Relaxed structures from a DFT study of a free-standing (110) film of 2 cation layers cut from rutile (P42/mnm) TiO2; bare

They can include metastable forms, forms that only their symmetry keeps from distorting, and reference structures, such as a clean host or a free molecule. Many lattices were held, and may come from another functional. Learned potentials proposed many of the starting structures, and made any amorphous part.

A film (8 O and 4 Ti atoms), relaxed in r2SCAN+rVV10:
12
Lattice="2.9507 0 0 0 6.4826 0 0 0 20" pbc="T T F"
O 0 3.24 7.018
Ti 1.475 3.242 8.067
O 1.476 1.236 8.279
O 1.476 5.248 8.271
Ti 0 0 8.654
O 0 3.245 9.582
O 0 6.478 10.418
Ti 0 3.24 11.346
O 1.475 2.004 11.721
O 1.475 4.475 11.729
Ti 1.475 6.481 11.933
O 2.95 0.001 12.982
